Relaxed crystal structures

TlCrCl3 (Pnma), relaxed in r2SCAN+rVV10:
{"group": "Pnma", "cell": {"a": 8.643, "b": 3.574, "c": 15.592}, "sites": [["Tl", "4c", 0.0944, 0.25, 0.1761], ["Cr", "4c", 0.3343, 0.25, 0.9339], ["Cl", "4c", 0.1934, 0.25, 0.7883], ["Cl", "4c", 0.3223, 0.25, 0.4919], ["Cl", "4c", 0.4907, 0.25, 0.1062]]}

MnCrS2Cl (Pnma), relaxed in r2SCAN+rVV10:
{"group": "Pnma", "cell": {"a": 9.093, "b": 3.51, "c": 11.778}, "sites": [["Mn", "4c", 0.137, 0.25, 0.0504], ["Cr", "4c", 0.4328, 0.75, 0.2548], ["Cl", "4c", 0.4843, 0.25, 0.1227], ["S", "4c", 0.8751, 0.25, 0.1056], ["S", "4c", 0.1856, 0.75, 0.1842]]}

FeCrO3 (Pnma), relaxed in r2SCAN+rVV10:
{"group": "Pnma", "cell": {"a": 5.926, "b": 2.996, "c": 11.882}, "sites": [["Fe", "4c", 0.6181, 0.25, 0.1571], ["Cr", "4c", 0.1307, 0.75, 0.0882], ["O", "4c", 0.3417, 0.25, 0.0826], ["O", "4c", 0.9012, 0.25, 0.0777], ["O", "4c", 0.1234, 0.75, 0.2529]]}

FeVO3 (Pnma), relaxed in r2SCAN+rVV10:
{"group": "Pnma", "cell": {"a": 6.373, "b": 2.925, "c": 10.95}, "sites": [["Fe", "4c", 0.6247, 0.25, 0.1127], ["V", "4c", 0.1284, 0.75, 0.1039], ["O", "4c", 0.3307, 0.25, 0.0576], ["O", "4c", 0.929, 0.25, 0.0863], ["O", "4c", 0.1318, 0.75, 0.2633]]}

NiFeO2F (Pnma), relaxed in r2SCAN+rVV10:
{"group": "Pnma", "cell": {"a": 6.562, "b": 2.931, "c": 10.808}, "sites": [["Ni", "4c", 0.6299, 0.25, 0.0891], ["Fe", "4c", 0.1209, 0.75, 0.0978], ["O", "4c", 0.334, 0.25, 0.0522], ["O", "4c", 0.9267, 0.25, 0.0959], ["F", "4c", 0.1215, 0.75, 0.2815]]}

MnCrSe2Br (Pnma), relaxed in r2SCAN+rVV10:
{"group": "Pnma", "cell": {"a": 8.643, "b": 3.747, "c": 13.745}, "sites": [["Mn", "4c", 0.6296, 0.25, 0.0921], ["Cr", "4c", 0.1249, 0.75, 0.0803], ["Se", "4c", 0.3337, 0.25, 0.0525], ["Se", "4c", 0.935, 0.25, 0.0966], ["Br", "4c", 0.1401, 0.75, 0.2713]]}

MnFeO3 (Pnma), relaxed in r2SCAN+rVV10:
{"group": "Pnma", "cell": {"a": 5.798, "b": 2.926, "c": 12.877}, "sites": [["Fe", "4c", 0.6273, 0.25, 0.1604], ["Mn", "4c", 0.1331, 0.75, 0.0917], ["O", "4c", 0.3455, 0.25, 0.086], ["O", "4c", 0.9086, 0.25, 0.0822], ["O", "4c", 0.1271, 0.75, 0.2562]]}

CoVO3 (Pnma), relaxed in r2SCAN+rVV10:
{"group": "Pnma", "cell": {"a": 6.257, "b": 2.959, "c": 10.876}, "sites": [["Co", "4c", 0.6214, 0.25, 0.1185], ["V", "4c", 0.1287, 0.75, 0.1043], ["O", "4c", 0.3282, 0.25, 0.0613], ["O", "4c", 0.9268, 0.25, 0.0858], ["O", "4c", 0.1297, 0.75, 0.2628]]}

NiVO3 (Pnma), relaxed in r2SCAN+rVV10:
{"group": "Pnma", "cell": {"a": 6.448, "b": 2.906, "c": 10.493}, "sites": [["Ni", "4c", 0.631, 0.25, 0.0987], ["V", "4c", 0.1238, 0.75, 0.1126], ["O", "4c", 0.3268, 0.25, 0.0572], ["O", "4c", 0.9345, 0.25, 0.0918], ["O", "4c", 0.13, 0.75, 0.2748]]}

CuVO3 (Pnma), relaxed in r2SCAN+rVV10:
{"group": "Pnma", "cell": {"a": 5.936, "b": 2.835, "c": 12.292}, "sites": [["Cu", "4c", 0.6233, 0.25, 0.1529], ["V", "4c", 0.1305, 0.75, 0.0994], ["O", "4c", 0.3299, 0.25, 0.082], ["O", "4c", 0.9067, 0.25, 0.0751], ["O", "4c", 0.1088, 0.75, 0.2359]]}

CoVO3 (Pnma), relaxed in r2SCAN+U:
{"group": "Pnma", "cell": {"a": 6.339, "b": 2.977, "c": 10.943}, "sites": [["Co", "4c", 0.6208, 0.25, 0.1176], ["V", "4c", 0.1274, 0.75, 0.1038], ["O", "4c", 0.3257, 0.25, 0.0599], ["O", "4c", 0.928, 0.25, 0.0852], ["O", "4c", 0.1302, 0.75, 0.2605]]}
